Relaxed structures: In0.5Ga0.5As0.0625Sb0.9375/In0.125Al0.875As0.4375Sb0.5625 on In0.125Al0.875Sb(001)

Each layer is strained to the substrate's lattice, and an alloy is one quasirandom cell.

A superlattice of the two layers (Al20As13Ga12In16Sb35), relaxed in r2SCAN:
96
Lattice="8.7823 0 0 0 8.7823 0 0 0 36.3755" pbc="T T T"
Ga 0.052 4.26 0.704
Ga 4.368 4.351 0.712
Ga 4.32 0.062 0.799
In 0.103 0.115 0.872
Sb 6.601 4.333 2.149
Sb 2.212 4.297 2.249
Sb 6.477 0.031 2.316
As 2.339 0.104 2.335
Ga 2.28 2.133 3.798
In 2.249 6.657 3.813
In 6.557 6.521 3.884
In 6.546 2.24 3.978
Sb 0.161 2.175 5.396
Sb 0.028 6.603 5.506
Sb 4.259 2.274 5.559
Sb 4.379 6.482 5.629
In 0.05 0.038 7.181
In 4.357 0.013 7.199
In 0.058 4.352 7.152
Ga 4.328 4.353 7.189
Sb 6.492 4.292 8.726
Sb 6.598 0.103 8.839
Sb 2.286 4.391 8.853
Sb 2.197 8.774 8.961
Ga 2.221 2.227 10.393
Ga 6.549 2.221 10.39
Ga 2.227 6.549 10.401
In 6.551 6.567 10.398
Sb 4.374 2.186 11.95
Sb 0.001 2.289 11.852
Sb 0.106 6.497 11.949
Sb 4.275 6.616 12.053
In 0.121 0.034 13.527
Ga 0.028 4.363 13.481
Ga 4.365 4.369 13.457
Ga 4.256 0.046 13.566
Sb 6.573 4.408 14.927
Sb 2.213 4.291 14.998
Sb 6.495 8.761 14.984
As 2.277 0.111 15.097
Ga 2.231 2.138 16.562
In 6.565 2.201 16.629
In 2.24 6.65 16.556
In 6.534 6.577 16.703
Sb 0.112 2.248 18.16
Sb 4.285 2.182 18.237
Sb 0.044 6.53 18.285
Sb 4.331 6.612 18.42
Al 4.356 4.334 19.806
Al 0.023 4.351 19.791
In 0.092 0.04 19.878
Al 4.269 0.073 19.875
Sb 2.194 4.277 21.338
Sb 6.575 4.347 21.329
Sb 6.484 0.033 21.368
As 2.293 0.129 21.362
Al 6.47 6.595 22.827
In 2.288 6.687 22.793
Al 2.222 2.086 22.876
Al 6.572 2.173 22.925
As 0.012 2.125 24.2
As 4.387 2.154 24.219
As 4.474 6.623 24.295
Sb 8.698 6.619 24.303
Al 4.399 4.371 25.448
Al 4.412 0.023 25.614
Al 0 4.231 25.554
Al 8.768 0.125 25.715
As 2.231 0.042 26.958
As 6.552 0.052 26.983
Sb 6.545 4.35 27.011
Sb 2.242 4.363 26.979
Al 2.216 6.709 28.318
Al 6.561 6.726 28.343
Al 2.322 2.086 28.421
Al 6.448 2.067 28.444
Sb 8.774 2.215 29.788
Sb 0.008 6.579 29.813
As 4.383 2.12 29.854
Sb 4.375 6.65 29.89
Al 4.405 4.25 31.185
Al 8.745 4.381 31.324
Al 4.308 0.137 31.384
In 0.075 0.023 31.509
Sb 2.237 4.272 32.712
Sb 6.517 4.366 32.847
As 2.335 0.143 32.884
Sb 6.458 0.023 32.975
In 2.357 6.64 34.226
Al 2.242 2.148 34.34
Al 6.408 6.569 34.408
Al 6.56 2.211 34.461
As 0.047 2.242 35.633
As 4.359 2.194 35.744
Sb 8.751 6.529 35.71
As 4.416 6.602 35.883
